Relaxed structures from a DFT study of NH3 adsorbed on hydroxylated monoclinic HfO2(-111), with 2.3 terminal OH and 2.3 bridging OH per nm²

They can include metastable forms and reference structures, such as a clean host or a free molecule. Learned potentials proposed many of the starting structures, and made any amorphous part.

A slab (H15Hf36NO78), relaxed in r2SCAN+rVV10 with the first 45 atoms held:
130
Lattice="11.8704 0 0 -4.9449 11.0328 0 0 0 28" pbc="T T F"
H 5.751 0.775 5.004
H 0.148 4.439 5
H 6.411 8.122 5.001
O 6.536 0.742 5.556
O 0.933 4.409 5.553
O 7.196 8.091 5.554
H 7.313 2.317 5.789
H 1.708 5.995 5.787
H -3.897 9.674 5.787
O 7.827 3.063 6.194
O 2.221 6.74 6.193
O -3.384 10.418 6.194
O 10.59 0.437 6.717
O 4.985 4.115 6.717
O -0.62 7.793 6.717
O 4.18 0.523 6.891
O -1.425 4.201 6.891
O 4.84 7.878 6.891
O 1.743 1.992 7.309
Hf 9.5 2.307 7.263
O 8.008 5.67 7.308
Hf 3.895 5.984 7.263
O 2.403 9.348 7.307
Hf -1.71 9.662 7.263
Hf 6.26 0.164 7.485
O 8.253 0.694 7.528
Hf 3.756 2.563 7.468
Hf 0.655 3.841 7.484
O 2.648 4.372 7.528
Hf -1.849 6.241 7.467
Hf 6.92 7.519 7.484
O -2.957 8.05 7.527
Hf 4.416 9.918 7.467
Hf 0.508 0.409 7.787
Hf 6.774 4.087 7.787
Hf 1.168 7.764 7.787
O 5.817 2.115 8.188
O 0.213 5.793 8.187
O 6.478 9.47 8.187
O -0.555 2.245 8.378
O 5.71 5.923 8.378
O 0.104 9.6 8.378
O 8.502 3.201 8.729
O 2.897 6.879 8.728
O -2.708 10.556 8.728
O 3.699 2.77 9.434
O -1.91 6.449 9.438
O 4.363 10.12 9.435
O 6.613 0.148 9.782
O 1.005 3.829 9.792
O 7.282 7.504 9.797
O 0.206 0.296 9.941
O 6.471 3.979 9.939
O 0.866 7.656 9.94
Hf 5.49 1.977 10.294
Hf -0.131 5.667 10.318
Hf 6.159 9.328 10.297
Hf -0.268 2.279 10.542
Hf 6.002 5.959 10.546
Hf 0.392 9.632 10.544
O 4.221 0.415 10.609
O -1.386 4.086 10.616
O 4.886 7.769 10.611
O 9.624 1.679 10.675
O 4.02 5.36 10.676
Hf 2.909 7.174 10.746
O -1.582 9.038 10.689
Hf -2.7 10.849 10.75
Hf 8.508 3.493 10.752
Hf 8.362 0.119 10.981
Hf 2.754 3.796 10.979
Hf -2.826 7.46 11.018
O 1.77 1.797 11.35
O 8.031 5.47 11.367
O 2.431 9.152 11.351
O 7.23 1.946 11.502
O 1.634 5.631 11.511
O -3.97 9.301 11.522
O 4.546 3.004 11.849
O 5.21 10.358 11.849
O -1.064 6.659 11.875
O -0.278 2.537 12.574
O 5.979 6.216 12.58
O 0.391 9.923 12.571
O 8.793 3.507 12.911
O 3.214 7.209 12.91
O -2.414 10.9 12.915
O 2.417 3.662 13.084
O -3.178 7.33 13.128
O 3.087 11.02 13.082
Hf 1.467 1.687 13.503
Hf 7.727 5.349 13.512
Hf 2.132 9.043 13.495
O 5.594 1.401 13.754
Hf 7.586 1.925 13.805
Hf 4.489 3.216 13.81
O -0.013 5.069 13.779
Hf 1.978 5.619 13.765
O 6.25 8.751 13.754
Hf -3.625 9.294 13.8
Hf 5.15 10.569 13.811
Hf -1.135 6.892 13.929
O 0.912 7.465 13.93
O 0.238 0.102 14.006
Hf -1.271 3.466 14.029
O 6.499 3.773 14.012
Hf 5.004 7.149 14.038
Hf -0.608 10.836 14.024
O 9.662 1.569 14.415
O 4.037 5.248 14.41
O -1.563 8.973 14.407
O 3.256 1.675 14.576
O 9.491 5.281 14.584
O 3.915 9.022 14.578
O 0.413 2.713 15.108
O 6.673 6.387 15.108
O 1.057 10.052 15.111
H 0.925 3.456 15.502
H 7.19 7.137 15.5
H 1.579 10.801 15.504
O 7.307 1.322 15.733
O 7.96 8.699 15.738
O 1.693 5.126 15.757
N -0.564 6.869 16.206
H 8.108 1.277 16.262
H 2.516 5.072 16.252
H 0.222 6.214 16.309
H -3.116 8.702 16.277
H -0.224 7.796 16.446
H -1.297 6.609 16.856

A slab (H15Hf36NO78), relaxed in r2SCAN+rVV10 with the first 45 atoms held:
130
Lattice="11.8704 0 0 -4.9449 11.0328 0 0 0 28" pbc="T T F"
H 5.751 0.775 5.004
H 0.148 4.439 5
H 6.411 8.122 5.001
O 6.536 0.742 5.556
O 0.933 4.409 5.553
O 7.196 8.091 5.554
H 7.313 2.317 5.789
H 1.708 5.995 5.787
H -3.897 9.674 5.787
O 7.827 3.063 6.194
O 2.221 6.74 6.193
O -3.384 10.418 6.194
O 10.59 0.437 6.717
O 4.985 4.115 6.717
O -0.62 7.793 6.717
O 4.18 0.523 6.891
O -1.425 4.201 6.891
O 4.84 7.878 6.891
O 1.743 1.992 7.309
Hf 9.5 2.307 7.263
O 8.008 5.67 7.308
Hf 3.895 5.984 7.263
O 2.403 9.348 7.307
Hf -1.71 9.662 7.263
Hf 6.26 0.164 7.485
O 8.253 0.694 7.528
Hf 3.756 2.563 7.468
Hf 0.655 3.841 7.484
O 2.648 4.372 7.528
Hf -1.849 6.241 7.467
Hf 6.92 7.519 7.484
O -2.957 8.05 7.527
Hf 4.416 9.918 7.467
Hf 0.508 0.409 7.787
Hf 6.774 4.087 7.787
Hf 1.168 7.764 7.787
O 5.817 2.115 8.188
O 0.213 5.793 8.187
O 6.478 9.47 8.187
O -0.555 2.245 8.378
O 5.71 5.923 8.378
O 0.104 9.6 8.378
O 8.502 3.201 8.729
O 2.897 6.879 8.728
O -2.708 10.556 8.728
O 3.7 2.774 9.434
O -1.91 6.453 9.438
O 4.364 10.12 9.434
O 6.613 0.148 9.781
O 1.006 3.83 9.792
O 7.284 7.504 9.798
O 0.207 0.296 9.942
O 6.471 3.979 9.939
O 0.865 7.656 9.941
Hf 5.489 1.977 10.295
Hf -0.132 5.668 10.318
Hf 6.162 9.327 10.296
Hf -0.266 2.28 10.543
Hf 6.003 5.959 10.545
Hf 0.392 9.633 10.543
O 4.219 0.416 10.603
O -1.385 4.085 10.613
O 4.889 7.769 10.61
O 9.626 1.677 10.676
O 4.023 5.36 10.678
Hf 2.909 7.174 10.746
O -1.582 9.04 10.696
Hf 8.51 3.49 10.75
Hf -2.701 10.85 10.752
Hf 8.361 0.117 10.978
Hf 2.753 3.798 10.981
Hf -2.827 7.461 11.025
O 2.435 9.151 11.348
O 1.77 1.801 11.35
O 8.034 5.467 11.366
O 7.231 1.946 11.5
O 1.635 5.632 11.509
O -3.971 9.302 11.528
O 4.546 3.004 11.85
O 5.212 10.35 11.848
O -1.071 6.654 11.872
O -0.278 2.536 12.577
O 5.986 6.22 12.581
O 0.409 9.947 12.563
O 8.797 3.504 12.909
O 3.222 7.21 12.91
O -2.417 10.914 12.919
O 2.42 3.666 13.087
O -3.193 7.323 13.143
O 3.092 11.022 13.079
Hf 1.47 1.691 13.507
Hf 7.738 5.341 13.505
Hf 2.133 9.046 13.493
O 5.597 1.404 13.755
Hf 7.588 1.924 13.805
Hf 4.492 3.218 13.811
O -0.008 5.066 13.78
Hf 1.978 5.621 13.773
O 6.256 8.755 13.798
Hf -3.603 9.3 13.816
Hf 5.151 10.573 13.804
Hf -1.134 6.892 13.927
O 0.916 7.465 13.914
O 0.238 0.103 14.014
Hf -1.267 3.467 14.034
O 6.503 3.774 14.012
Hf 5.004 7.147 14.032
Hf -0.604 10.838 14.022
O -1.537 8.954 14.322
O 9.664 1.567 14.42
O 4.046 5.253 14.416
O 3.262 1.68 14.576
O 9.494 5.273 14.586
O 3.914 9.027 14.58
O 0.416 2.715 15.115
O 6.685 6.381 15.12
O 1.054 10.047 15.11
H 0.927 3.458 15.509
H 7.242 7.091 15.501
H 1.575 10.795 15.507
O 7.308 1.318 15.733
O 1.695 5.138 15.762
O -3.749 8.851 15.795
N -0.588 6.941 16.195
H 8.109 1.276 16.261
H 2.519 5.08 16.254
H 7.345 9.132 16.285
H 0.161 6.262 16.368
H -0.221 7.87 16.377
H -1.361 6.774 16.83
